Relaxed structures from a DFT study of SiOC(CH3)(CHC(CH3)(O)) adsorbed on Ir(211)

They can include metastable forms and reference structures, such as a clean host or a free molecule. Learned potentials proposed many of the starting structures, and made any amorphous part.

A slab (C5H7Ir72O2Si), relaxed in rev-vdW-DF2 with the first 36 atoms held:
87
Lattice="10.5678 0 0 -2.1136 10.3543 0 0 0 25" pbc="T T F"
Ir 9.511 0.863 6
Ir 7.397 2.589 6
Ir 5.284 4.314 6
Ir 3.17 6.04 6
Ir 1.057 7.766 6
Ir -1.057 9.492 6
Ir 3.523 0 6.788
Ir 1.409 1.726 6.788
Ir -0.705 3.451 6.788
Ir 7.75 5.177 6.788
Ir 5.636 6.903 6.788
Ir 3.523 8.629 6.788
Ir 5.988 0.863 7.575
Ir 3.875 2.589 7.575
Ir 1.761 4.314 7.575
Ir -0.352 6.04 7.575
Ir 8.102 7.766 7.575
Ir 5.988 9.492 7.575
Ir 0 0 8.363
Ir 8.454 1.726 8.363
Ir 6.341 3.451 8.363
Ir 4.227 5.177 8.363
Ir 2.114 6.903 8.363
Ir 0 8.629 8.363
Ir 2.466 0.863 9.151
Ir 0.352 2.589 9.151
Ir 8.806 4.314 9.151
Ir 6.693 6.04 9.151
Ir 4.579 7.766 9.151
Ir 2.466 9.492 9.151
Ir 7.045 0 9.938
Ir 4.932 1.726 9.938
Ir 2.818 3.451 9.938
Ir 0.705 5.177 9.938
Ir -1.409 6.903 9.938
Ir 7.045 8.629 9.938
Ir 9.499 0.841 10.711
Ir 7.385 2.574 10.718
Ir 5.261 4.307 10.693
Ir 3.154 6.021 10.707
Ir 1.039 7.751 10.718
Ir -1.073 9.473 10.723
Ir 1.395 1.711 11.452
Ir 9.828 3.426 11.483
Ir 7.736 5.148 11.486
Ir 5.624 6.883 11.453
Ir 3.496 8.602 11.464
Ir 1.391 10.331 11.461
Ir 5.99 0.859 12.249
Ir 3.883 2.596 12.248
Ir 1.749 4.337 12.267
Ir -0.357 6.038 12.266
Ir 8.123 7.763 12.287
Ir 5.994 9.501 12.265
Ir 0.005 -0.001 13.143
Ir 6.339 3.492 13.119
Ir 4.227 5.183 13.133
Ir 2.112 6.908 13.117
Ir -0.004 8.624 13.148
Ir 8.486 1.721 13.184
Ir 2.431 0.832 13.774
Ir 0.397 2.582 13.773
Ir 6.626 6.072 13.77
Ir 4.551 7.748 13.781
Ir 2.462 9.474 13.789
Ir 8.883 4.272 13.908
Ir 4.838 1.658 14.513
Ir 2.807 3.375 14.491
Ir 6.965 8.579 14.511
Ir 4.885 10.29 14.541
Ir 0.779 5.174 14.555
Ir 9.04 6.802 14.597
Si 7.043 2.343 15.11
C 8.732 4.063 16.055
O 7.472 3.405 16.327
H 9.782 2.201 16.405
C 8.678 5.534 16.393
O 0.522 5.851 16.429
C -0.716 6.351 16.635
C 9.768 3.227 16.806
H 0.214 3.634 16.78
H 7.746 5.861 16.866
H -0.071 8.314 17.213
C -0.749 7.527 17.572
H 8.805 7.937 17.663
H 9.438 3.173 17.859
H -0.401 7.202 18.567

A slab (C5H7Ir72O2Si), relaxed in rev-vdW-DF2 with the first 36 atoms held:
87
Lattice="10.5678 0 0 -2.1136 10.3543 0 0 0 25" pbc="T T F"
Ir 9.511 0.863 6
Ir 7.397 2.589 6
Ir 5.284 4.314 6
Ir 3.17 6.04 6
Ir 1.057 7.766 6
Ir -1.057 9.492 6
Ir 3.523 0 6.788
Ir 1.409 1.726 6.788
Ir -0.705 3.451 6.788
Ir 7.75 5.177 6.788
Ir 5.636 6.903 6.788
Ir 3.523 8.629 6.788
Ir 5.988 0.863 7.575
Ir 3.875 2.589 7.575
Ir 1.761 4.314 7.575
Ir -0.352 6.04 7.575
Ir 8.102 7.766 7.575
Ir 5.988 9.492 7.575
Ir 0 0 8.363
Ir 8.454 1.726 8.363
Ir 6.341 3.451 8.363
Ir 4.227 5.177 8.363
Ir 2.114 6.903 8.363
Ir 0 8.629 8.363
Ir 2.466 0.863 9.151
Ir 0.352 2.589 9.151
Ir 8.806 4.314 9.151
Ir 6.693 6.04 9.151
Ir 4.579 7.766 9.151
Ir 2.466 9.492 9.151
Ir 7.045 0 9.938
Ir 4.932 1.726 9.938
Ir 2.818 3.451 9.938
Ir 0.705 5.177 9.938
Ir -1.409 6.903 9.938
Ir 7.045 8.629 9.938
Ir 9.489 0.856 10.693
Ir 7.381 2.57 10.708
Ir 5.266 4.3 10.718
Ir 3.154 6.021 10.723
Ir 1.045 7.744 10.711
Ir -1.069 9.477 10.718
Ir 1.395 1.696 11.486
Ir 9.851 3.431 11.453
Ir 7.723 5.151 11.464
Ir 5.618 6.879 11.461
Ir 3.508 8.614 11.452
Ir 1.373 10.329 11.484
Ir 8.103 7.762 12.249
Ir 5.997 9.499 12.248
Ir 5.976 0.886 12.267
Ir 3.87 2.586 12.267
Ir 1.782 4.312 12.286
Ir -0.347 6.049 12.265
Ir -0.002 0.04 13.12
Ir 8.454 1.731 13.133
Ir 6.339 3.456 13.117
Ir 4.222 5.172 13.148
Ir 2.119 6.902 13.143
Ir 0.031 8.623 13.183
Ir 0.285 2.62 13.77
Ir 8.778 4.296 13.781
Ir 6.689 6.023 13.789
Ir 4.544 7.735 13.774
Ir 2.511 9.484 13.773
Ir 2.543 0.82 13.908
Ir 0.624 5.128 14.511
Ir 9.112 6.838 14.54
Ir 6.951 8.56 14.514
Ir 4.921 10.277 14.491
Ir 5.007 1.722 14.556
Ir 2.698 3.35 14.597
Si -1.411 9.243 15.11
C 2.393 0.606 16.055
O -0.979 10.302 16.328
C 2.336 2.076 16.393
O 4.745 2.402 16.428
H 1.336 9.101 16.393
C 3.507 2.896 16.637
H 4.445 0.177 16.783
C 1.318 10.124 16.802
H 1.403 2.401 16.863
H 4.133 4.867 17.212
C 3.467 4.071 17.575
H 2.449 4.467 17.674
H 0.985 10.058 17.854
H 3.829 3.75 18.567

A slab (C5H7Ir72O2Si), relaxed in rev-vdW-DF2 with the first 36 atoms held:
87
Lattice="10.5678 0 0 -2.1136 10.3543 0 0 0 25" pbc="T T F"
Ir 9.511 0.863 6
Ir 7.397 2.589 6
Ir 5.284 4.314 6
Ir 3.17 6.04 6
Ir 1.057 7.766 6
Ir -1.057 9.492 6
Ir 3.523 0 6.788
Ir 1.409 1.726 6.788
Ir -0.705 3.451 6.788
Ir 7.75 5.177 6.788
Ir 5.636 6.903 6.788
Ir 3.523 8.629 6.788
Ir 5.988 0.863 7.575
Ir 3.875 2.589 7.575
Ir 1.761 4.314 7.575
Ir -0.352 6.04 7.575
Ir 8.102 7.766 7.575
Ir 5.988 9.492 7.575
Ir 0 0 8.363
Ir 8.454 1.726 8.363
Ir 6.341 3.451 8.363
Ir 4.227 5.177 8.363
Ir 2.114 6.903 8.363
Ir 0 8.629 8.363
Ir 2.466 0.863 9.151
Ir 0.352 2.589 9.151
Ir 8.806 4.314 9.151
Ir 6.693 6.04 9.151
Ir 4.579 7.766 9.151
Ir 2.466 9.492 9.151
Ir 7.045 0 9.938
Ir 4.932 1.726 9.938
Ir 2.818 3.451 9.938
Ir 0.705 5.177 9.938
Ir -1.409 6.903 9.938
Ir 7.045 8.629 9.938
Ir 9.491 0.847 10.706
Ir 7.381 2.566 10.709
Ir 5.271 4.3 10.71
Ir 3.153 6.026 10.71
Ir 1.047 7.745 10.702
Ir -1.068 9.478 10.723
Ir 3.506 8.617 11.449
Ir 1.398 1.684 11.5
Ir 9.853 3.432 11.45
Ir 7.722 5.149 11.462
Ir 5.619 6.88 11.457
Ir 1.364 10.343 11.507
Ir 5.966 0.888 12.277
Ir 3.874 2.583 12.252
Ir 1.78 4.299 12.267
Ir -0.348 6.053 12.252
Ir 8.096 7.765 12.25
Ir 6.001 9.499 12.253
Ir 8.452 1.727 13.127
Ir 6.334 3.453 13.133
Ir 4.233 5.189 13.113
Ir 2.111 6.906 13.132
Ir -0.008 0.044 13.175
Ir 0.036 8.631 13.158
Ir 0.306 2.621 13.768
Ir 8.781 4.263 13.77
Ir 6.669 6.022 13.781
Ir 4.537 7.738 13.768
Ir 2.495 9.47 13.776
Ir 2.482 0.85 14.127
Ir 2.784 3.56 14.532
Ir 0.609 5.14 14.493
Ir 9.095 6.779 14.511
Ir 6.937 8.551 14.526
Ir 4.899 10.274 14.492
Ir 5.02 1.652 14.559
Si -1.374 9.091 15.08
O 4.161 2.806 16.14
C 2.036 1.551 16.208
C 2.451 0.187 16.295
H 0.965 1.711 16.378
C 2.834 2.763 16.474
H 1.922 9.105 16.538
O -0.718 9.644 16.506
H 4.513 0.423 16.958
C 1.577 10.052 16.984
C 2.454 3.64 17.636
H 2.959 4.611 17.561
H 1.367 3.799 17.654
H 1.304 9.85 18.035
H 2.753 3.158 18.583
